Relaxed structures: amorphous Bi66Nb34 oxide

A learned potential made each cell by melting and quenching, and DFT then relaxed it at 0 K.

A cell of the glass, with its volume free (Bi24Nb12O66), relaxed in r2SCAN+rVV10:
102
Lattice="11.8916 0 0 0 11.8916 0 0 0 11.8916" pbc="T T T"
O 7.208 8.733 0.112
O 5.59 1.446 0.227
O 1.881 2.255 0.239
Bi 11.443 6.056 0.258
O 9.509 10.147 0.253
O 3.557 6.866 0.724
O 7.275 4.024 0.778
Bi 1.595 0.285 0.955
Nb 2.907 3.669 0.992
O 9.2 6.096 0.966
O 10.609 3.912 1.063
O 3.675 11.645 1.136
O 11.027 0.934 1.252
O 6.553 11.128 1.313
O 1.426 4.8 1.402
Bi 8.919 0.365 1.52
Nb 8.862 4.222 1.749
O 4.908 8.831 1.951
O 2.02 9.156 1.994
O 6.564 6.716 2.116
Nb 4.723 6.719 2.222
O 11.501 7.231 2.165
Bi 7.033 9.236 2.21
O 3.524 2.479 2.389
O 4.038 4.887 2.434
Bi 5.096 0.87 2.521
O 9.049 2.406 2.567
Bi 11.703 9.515 2.567
Bi 11.371 2.423 2.836
O 1.261 0.958 2.928
Bi 1.572 6.187 3.192
O 8.75 4.82 3.514
O 9.707 10.714 3.513
Bi 3.613 9.549 3.643
O 5.787 2.849 3.652
Bi 9.904 6.705 3.877
O 4.131 7.159 3.907
O 11.664 5.249 4.015
O 3.699 11.708 4
O 7.827 0.708 4.195
Nb 4.044 3.674 4.201
O 5.951 10.013 4.241
O 1.149 10.266 4.255
O 11.227 8.593 4.472
O 10.703 1.19 4.623
O 2.382 4.688 4.563
Bi 7.527 2.746 4.927
Bi 1.952 0.523 4.964
Nb 9.301 11.724 4.999
O 7.754 8.078 5.243
O 3.444 2.229 5.251
O 4.968 4.563 5.524
O 1.618 7.257 5.456
Nb 0.849 8.916 5.729
O 0.387 2.8 5.788
Nb 6.62 9.395 5.866
O 10.5 6.471 5.951
Bi 0.266 5.007 6.136
O 8.253 10.565 6.171
Bi 3.981 6.468 6.316
O 4.804 8.732 6.431
O 8.947 1.538 6.452
O 6.316 1.776 6.538
O 2.362 9.86 6.504
O 10.8 11.62 6.624
Nb 10.86 1.907 6.678
Bi 9.514 8.201 6.971
O 10.258 3.83 7.128
O 5.868 10.887 7.195
O 3.438 0.284 7.25
O 11.725 8.914 7.264
Bi 4.461 2.116 7.449
Nb 3.995 10.341 7.491
O 5.785 6.055 7.559
O 8.703 6.27 7.772
O 7.191 8.559 7.801
Bi 7.382 0.374 8.045
O 3.025 5.867 8.229
O 11.546 1.545 8.364
Bi 11.363 10.92 8.614
Nb 9.238 4.557 8.709
Nb 7.034 6.934 8.666
O 9.774 9.462 9.045
O 5.694 1.276 9.147
O 8.814 2.729 9.234
O 3.782 9.974 9.197
Bi 4.553 5.104 9.402
O 7.519 5.047 9.585
O 10.497 4.982 9.87
O 9.921 11.843 9.911
O 5.556 6.896 10.04
O 8.309 7.674 10.117
O 7.288 10.871 10.177
Bi 10.404 1.894 10.524
Nb 8.603 9.64 10.641
Bi 6.804 2.733 10.913
Bi 5.345 11.331 11.395
O 3.923 4.2 11.468
O 0.802 7.775 11.48
O 8.526 1.632 11.658
Bi 7.299 6.535 11.785
Bi 2.626 8.609 11.868

A cell of the glass, with its volume free (Bi22Nb12O63), relaxed in r2SCAN+rVV10:
97
Lattice="11.6339 0 0 0 11.6339 0 0 0 11.6339" pbc="T T T"
O 2.327 11.411 0.039
Bi 8.038 4.712 0.091
Nb 11.152 9.771 0.367
O 2.7 5.975 0.452
O 3.011 8.436 0.642
O 5.662 8.528 0.633
Bi 4.217 10.262 0.734
Nb 4.46 6.993 0.932
O 0.078 7.925 0.857
Bi 1.288 4.436 1.016
O 6.665 11.135 0.993
O 2.749 2.486 1.131
O 9.45 9.217 1.07
Nb 1.568 1.03 1.262
O 6.609 3.113 1.258
O 9.416 0.828 1.398
O 0.203 10.928 1.639
O 9.56 3.589 1.792
Bi 10.373 7.205 2.344
O 0.326 5.778 2.442
Bi 8.298 10.937 2.412
O 0.285 1.996 2.601
O 4.782 6.507 2.566
O 2.373 0.279 2.833
Nb 10.021 2.161 2.797
O 2.214 4.357 3.037
Nb 6.78 2.982 3.121
O 7.997 1.632 3.361
O 11.177 8.693 3.581
O 7.459 4.496 3.846
O 10.088 0.075 3.999
O 5.235 2.308 3.963
Bi 0.466 10.701 3.978
Bi 2.708 2.292 4.126
Nb 0.921 5.171 4.308
O 10.029 2.929 4.569
O 10.735 5.761 4.635
O 7.08 11.178 4.613
O 1.162 3.575 5.304
O 1.622 6.566 5.262
Bi 5.852 9.579 5.263
O 4.406 11.205 5.295
O 1.781 0.608 5.621
Bi 8.995 4.513 5.598
O 8.589 9.138 5.576
O 2.033 9.485 5.628
Bi 11.265 7.902 5.812
Bi 9.021 11.303 5.84
Bi 5.621 1.366 6.014
O 3.771 2.487 6.128
O 10.999 10.258 6.222
O 7.672 2.817 6.411
Nb 2.807 10.893 6.478
Bi 0.008 2.172 6.829
O 9.553 6.98 7.049
O 6.708 7.204 7.146
Nb 8.189 8.27 7.244
O 6.709 10.071 7.168
Bi 2.719 7.457 7.315
O 4.176 9.313 7.269
O 10.542 3.965 7.42
O 3.295 5.224 7.398
Nb 3.411 3.49 7.821
O 0.687 8.014 7.777
O 4.404 0.167 7.933
O 1.722 2.662 7.969
O 5.434 2.99 7.97
O 8.047 4.897 8.24
O 1.901 10.883 8.201
Nb 7.297 3.142 8.272
Bi 11.483 10.149 8.544
O 11.165 0.879 8.617
Nb 5.32 10.13 8.669
O 8.78 9.003 8.848
O 8.08 1.644 8.921
Bi 10.152 5.455 8.956
Bi 6.092 6.185 9.156
O 5.871 8.401 9.43
O 2.841 7.404 9.534
Bi 2.985 0.69 9.748
O 3.511 3.474 9.709
O 6.756 10.889 9.767
O 4.111 10.416 10.182
O 6.672 3.719 10.291
O 7.869 6.655 10.302
Bi 10.254 1.476 10.477
O 9.621 3.99 10.48
O 0.506 6.038 10.549
O 0.729 9.153 10.505
O 10.349 10.85 10.68
Bi 7.567 8.899 10.819
Nb 1.643 7.413 10.935
O 4.884 1.353 10.992
Bi 6.978 0.973 11.091
O 0.475 1.763 11.439
O 5.427 5.847 11.384
Bi 4.658 3.51 11.515

A cell of the glass, with its volume free (Bi24Nb12O66), relaxed in r2SCAN+rVV10:
102
Lattice="11.8057 0 0 0 11.8057 0 0 0 11.8057" pbc="T T T"
Nb 6.834 7.694 0.102
Bi 6.946 3.985 0.189
O 7.656 9.482 0.225
Nb 0.895 4.733 0.339
Bi 0.643 1.421 0.524
O 2.926 4.857 0.474
O 5.506 6.259 0.525
O 3.077 1.241 0.574
O 7.322 1.961 0.655
Bi 3.388 7.017 0.723
O 2.953 10.174 0.776
Nb 3.727 2.959 1.089
O 10.874 4.79 1.057
O 5.554 11.198 1.166
O 1.62 3.125 1.545
Nb 1.169 9.807 1.643
Nb 8.948 1.61 1.684
O 1.103 6.374 1.665
O 10.801 1.883 1.839
O 6.855 7.863 2.058
O 11.261 9.034 2.183
O 0.908 11.526 2.151
O 8.676 3.488 2.255
O 4.777 1.863 2.379
Bi 7.033 10.056 2.406
Bi 3.9 11.599 2.456
O 4.284 4.126 2.754
O 8.559 0.263 2.868
Nb 10.068 4.732 2.901
O 9.946 6.58 2.923
Bi 5.991 5.909 2.95
O 2.035 8.879 3.015
O 4.077 6.811 3.061
O 5.035 9.785 3.285
Bi 0.19 7.458 3.404
Bi 2.155 4.637 3.593
O 11.581 4.378 3.836
O 2.798 2.645 4.284
Nb 4.749 2.64 4.296
O 5.404 0.894 4.588
O 6.181 3.869 4.632
O 8.761 4.862 4.56
Bi 10.078 10.915 4.612
O 6.172 7.246 4.732
Bi 4.32 8.406 4.667
O 8.411 9.605 4.671
O 11.435 9.305 5.121
Bi 8.378 7.4 5.275
O 8.284 1.963 5.454
O 2.575 4.988 5.681
Nb 7.98 3.67 5.831
Bi 6.858 11.719 5.886
O 5.292 10.195 6.104
O 4.402 2.801 6.314
O 0.989 7.326 6.452
Bi 2.073 3.168 6.734
O 9.681 11.235 6.735
Bi 4.745 5.351 6.85
Nb 11.633 8.619 6.904
O 9.878 8.032 7.068
O 6.605 4.044 7.248
O 7.453 7.036 7.164
O 9.165 4.127 7.292
Bi 3.667 10.416 7.494
O 3.935 7.549 7.624
O 11.731 1.426 7.689
O 6.602 0.864 7.774
O 0.567 4.455 7.819
O 0.249 10.339 7.802
O 3.679 0.612 8.141
Nb 10.599 0.176 8.243
O 3.31 4.306 8.167
Bi 5.041 2.219 8.31
Bi 1.785 6.174 8.537
Bi 8.14 8.952 8.455
Bi 7.756 5.352 8.718
Bi 10.78 3.596 8.942
O 5.462 5.851 8.904
O 0.452 8.084 8.923
O 5.065 9.62 8.912
O 9.43 1.5 8.954
Nb 4.829 7.636 9.302
O 10.01 5.53 9.607
O 8.735 10.881 9.588
Nb 0.778 9.751 9.745
O 2.527 10.191 9.717
O 6.866 7.781 9.831
O 9.658 8.5 9.966
O 11.388 11.3 10.012
O 7.642 3.398 10.087
Bi 7.736 1.077 10.169
O 3.287 7.079 10.221
O 0.82 5.86 10.664
O 0.406 3.252 10.987
Bi 4.443 10.669 11.075
Bi 10.363 6.806 11.193
O 5.024 8.606 11.367
Bi 9.678 10.282 11.414
O 4.954 3.194 11.552
O 0.548 9.297 11.569
O 9.309 0.686 11.741
O 8.215 6.429 11.729

A cell of the glass, with its volume free (Bi24Nb12O66), relaxed in r2SCAN+rVV10:
102
Lattice="11.5898 0 0 0 11.5898 0 0 0 11.5898" pbc="T T T"
O 10.832 1.538 0.24
O 1.543 3.093 0.232
O 4.271 3.896 0.324
O 5.941 8.935 0.321
Bi 5.049 6.825 0.532
Bi 8.257 4.462 0.74
Nb 10.64 7.452 1.07
O 6.806 2.79 1.165
Bi 1.783 5.364 1.206
O 8.356 10.86 1.371
Nb 0.333 2.274 1.569
O 10.75 9.373 1.584
O 3.217 7.099 1.732
O 3.894 10.403 1.693
O 6.305 5.209 1.785
Bi 6.662 0.571 1.913
Nb 5.137 3.598 1.9
Bi 7.443 8.87 1.952
O 9.226 6.676 2.055
O 1.534 1.077 2.246
O 0.404 6.761 2.213
O 4.594 1.825 2.314
O 0.279 4.104 2.273
O 5.675 7.585 2.621
O 3.372 4.504 2.676
O 10.406 1.946 2.853
O 8.721 4.193 3.141
O 6.486 10.269 3.322
Bi 3.802 8.113 3.51
Bi 10.391 10.321 3.505
Bi 3.244 0.452 3.596
O 7.681 1.352 3.592
Bi 10.54 5.476 3.743
Bi 7.085 5.713 3.967
O 10.021 8.344 4.125
Nb 9.163 2.321 4.195
O 5.579 3.973 4.242
O 0.817 10.389 4.251
O 3.1 2.442 4.513
Nb 3.361 4.301 4.615
O 3.865 6.336 4.732
O 10.522 3.667 5.097
O 5.112 0.071 5.193
O 1.627 4.595 5.195
O 8.91 5.967 5.254
O 9.904 1.121 5.441
O 5.738 8.57 5.442
Nb 6.461 10.303 5.374
O 8.338 10.26 5.433
O 7.884 3.332 5.566
O 2.59 11.419 5.743
O 1.909 8.327 5.88
Bi 0.84 2.325 6.013
Bi 9.326 8.084 6.109
Nb 1.199 10.077 6.092
Nb 6.188 3.669 6.297
O 6.401 5.763 6.277
O 4.195 4.302 6.482
O 10.979 9.616 6.549
O 10.968 6.52 6.709
Bi 1.441 6.452 6.821
O 5.716 2.036 6.942
Bi 9.629 4.466 6.947
Bi 4.822 7.039 6.854
O 0.401 0.257 7.193
Bi 4.121 0.518 7.206
O 2.686 2.193 7.235
O 6.404 10.652 7.33
Bi 9.664 11.531 7.319
O 0.081 3.492 7.646
O 2.111 10.126 8.031
O 7.028 4.042 8.091
O 9.136 2.121 8.153
O 6.401 7.59 8.371
Bi 3.22 3.92 8.471
O 8.924 9.254 8.483
O 8.713 6.148 8.624
O 4.866 5.516 8.771
O 1.528 7.336 8.819
Nb 6.817 5.801 8.966
Nb 1.055 11.357 9.093
Bi 7.005 9.742 9.21
O 10.818 0.464 9.369
Bi 7.335 1.956 9.375
Bi 10.147 7.581 9.436
O 4.357 2.504 9.488
O 1.766 1.353 9.716
Bi 10.74 2.605 9.758
O 0.213 9.781 9.9
O 8.127 11.537 9.964
Nb 1.835 8.592 10.152
O 8.68 3.062 10.603
O 3.714 8.329 10.652
O 2.502 10.547 10.651
O 7.002 5.701 10.799
O 5.167 11.51 10.86
Bi 3.301 1.835 11.241
O 9.307 8.527 11.207
O 10.494 6.17 11.257
Bi 9.841 10.765 11.328
O 0.966 7.821 11.51
Nb 4.238 10.102 11.536

A cell of the glass, with its volume free (Bi22Nb12O63), relaxed in r2SCAN+rVV10:
97
Lattice="11.6159 0 0 0 11.6159 0 0 0 11.6159" pbc="T T T"
O 8.437 5.708 0.121
O 5.61 10.371 0.133
Nb 9.06 7.436 0.214
Bi 3.687 11.325 0.3
O 3.43 6.481 0.362
O 9.422 9.743 0.513
O 7.899 0.598 0.563
Bi 5.223 7.804 0.577
O 6.305 3.549 0.706
O 1.2 10.25 0.772
Bi 9.574 2.339 0.901
Bi 1.402 6.114 0.892
Bi 3.997 2.955 1.143
O 11.188 3.967 1.344
O 4.664 1.056 1.865
O 2.156 1.957 2.007
O 9.125 7.661 2.102
O 7.293 9.99 2.102
O 11.05 1.537 2.327
O 3.797 9.59 2.257
O 2.055 4.561 2.353
O 1.208 7.501 2.505
Nb 0.736 3.23 2.627
O 8.29 2.577 2.662
Bi 6.951 0.775 2.792
Bi 1.352 9.552 2.782
Nb 8.956 9.534 2.877
O 10.825 9.835 2.952
O 5.832 7.726 3.248
Bi 10.62 6.267 3.523
O 8.813 11.394 3.651
Nb 4.731 9.087 3.785
Bi 3.074 1.174 4.037
O 4.012 3.022 4.085
O 11.433 4.277 4.099
Bi 10.826 0.501 4.207
O 8.677 5.723 4.245
O 1.124 2.123 4.389
O 8.619 8.739 4.535
O 5.489 10.621 4.631
Bi 8.211 3.339 4.814
O 3.478 8.281 4.848
O 6.9 1.48 4.984
O 10.009 2.231 5.209
Bi 3.99 4.836 5.18
Bi 7.288 6.977 5.191
O 11.182 7.364 5.242
O 0.608 10.16 5.692
O 6.6 4.886 5.91
O 2.092 5.403 5.949
Bi 0.091 3.323 6.089
Bi 6.862 11.332 6.199
O 2.7 0.795 6.319
Bi 1.842 7.549 6.287
Bi 10.23 8.843 6.448
O 9.781 4.475 6.731
O 11.573 1.062 6.817
O 8.451 7.529 6.996
Nb 1.374 11.273 7.027
O 4.391 3.839 7.073
O 2.686 9.88 7.407
O 5.657 9.327 7.507
O 5.753 0.786 7.669
O 7.644 3.089 7.713
Nb 6.076 4.452 7.704
O 11.521 7.741 7.892
O 8.835 0.611 8.008
O 5.573 6.232 8.039
O 3.219 7.544 8.029
O 11.229 10.568 8.229
Nb 9.275 4.058 8.452
Nb 4.137 9.312 8.481
Nb 10.602 0.717 8.576
O 10.594 2.69 8.643
Bi 3.56 1.361 8.715
Bi 7.326 7.584 8.831
O 1.582 0.495 8.86
O 7.812 5.402 8.9
Bi 7.165 1.332 9.236
O 10.591 5.245 9.352
O 4.047 10.97 9.504
O 5.765 3.692 9.553
Nb 11.25 6.922 9.561
Bi 3.697 6.174 9.671
O 9.414 7.812 9.806
O 7.593 10.675 9.784
O 1.424 6.629 10.005
O 4.446 8.223 10.126
O 8.432 3.298 10.322
O 10.58 0.511 10.502
Nb 6.956 4.481 10.926
O 5.865 6.096 10.915
O 3.813 1.719 10.952
Bi 11.25 10.104 10.966
O 7.381 8.326 11.45
O 11.033 7.394 11.563
Nb 7.503 10.454 11.591

A cell of the glass, with its volume free (Bi24Nb12O66), relaxed in r2SCAN+rVV10:
102
Lattice="11.9668 0 0 0 11.9668 0 0 0 11.9668" pbc="T T T"
Bi 6.496 7.181 0.092
O 7.753 5.379 0.239
Bi 0.049 7.911 0.263
O 5.403 9.493 0.331
O 10.738 9.781 0.273
Bi 3.191 9.793 0.43
O 2.834 3.448 0.52
Bi 11.395 1.595 0.573
Nb 3.223 1.583 0.894
O 5.19 2.027 0.889
Nb 8.906 4.281 1.168
O 10.343 5.67 1.245
O 8.483 10.863 1.255
Bi 6.287 11.231 1.262
O 0.231 3.684 1.425
O 1.067 9.28 1.523
O 1.583 1.113 1.785
O 3.771 11.762 1.839
O 7.463 3.223 2.004
O 0.85 6.334 2.24
O 6.544 7.338 2.304
O 3.64 8.609 2.31
Bi 11.257 10.631 2.385
Nb 5.864 2.521 2.637
Nb 11.433 5.001 2.718
O 3.672 2.115 2.971
O 9.82 3.92 2.956
O 11.16 8.596 3.02
O 6.178 10.052 3.029
Nb 5.175 8.141 3.238
O 6.366 0.955 3.439
Bi 2.86 4.095 3.354
Bi 1.382 8.15 3.446
Nb 2.589 0.171 3.478
O 5.287 4.019 3.619
O 1.297 10.798 3.605
O 0.707 3.715 4.015
O 4.416 6.588 4.004
O 10.943 6.006 4.341
O 10.014 10.643 4.254
O 3.877 11.502 4.657
O 1.895 1.383 4.775
Bi 6.05 11.041 4.911
O 5.285 8.955 5.018
Bi 10.252 8.543 5.085
O 11.154 1.279 5.496
O 3.278 3.983 5.475
O 0.374 8.647 5.472
Nb 0.435 2.578 5.611
Bi 9.629 4.815 5.624
Bi 5.039 5.249 5.595
O 7.943 9.966 6.011
Bi 9.432 11.688 6.007
O 11.439 4.016 6.406
O 3.433 6.513 6.499
Bi 3.663 1.572 6.55
O 6.205 2.409 6.586
Bi 0.82 10.476 6.708
Bi 4.058 8.599 6.842
O 10.609 10.157 6.833
O 9.337 6.471 7.021
O 1.596 2.343 7.153
O 5.979 7.538 7.241
O 3.167 11.641 7.608
O 8.979 3.658 7.654
Bi 2.194 5.07 7.708
O 5.623 10.197 7.775
Bi 7.435 9.073 7.893
Nb 7.32 2.754 7.97
O 1.645 8.965 7.962
O 6.867 4.95 8.152
O 4.32 4.722 8.273
O 8.154 1.08 8.496
O 3.951 1.881 8.698
O 0.138 11.518 8.654
Bi 8.785 5.601 8.86
Nb 5.502 6.295 8.905
O 4.037 7.634 8.971
Bi 4.554 11.438 9.234
O 1.601 6.461 9.269
Bi 1.656 1.524 9.448
O 7.138 7.092 9.585
Nb 2.213 8.221 9.619
O 6.566 2.834 9.697
O 2.2 3.721 9.685
O 9.766 9.955 9.831
O 3.266 9.919 10.027
Bi 4.47 3.451 10.176
Nb 11.476 10.816 10.243
O 0.465 9.108 10.338
O 5.09 5.701 10.612
Bi 8.125 1.096 10.66
O 7.375 10.998 10.744
O 0.257 2.643 10.91
O 10.059 0.254 11.021
O 3.186 0.932 11.122
O 0.554 11.91 11.372
Bi 1.186 4.475 11.559
O 2.303 7.832 11.559
Nb 8.841 9.972 11.57
O 8.344 8.245 11.834
O 9.539 3.025 11.957
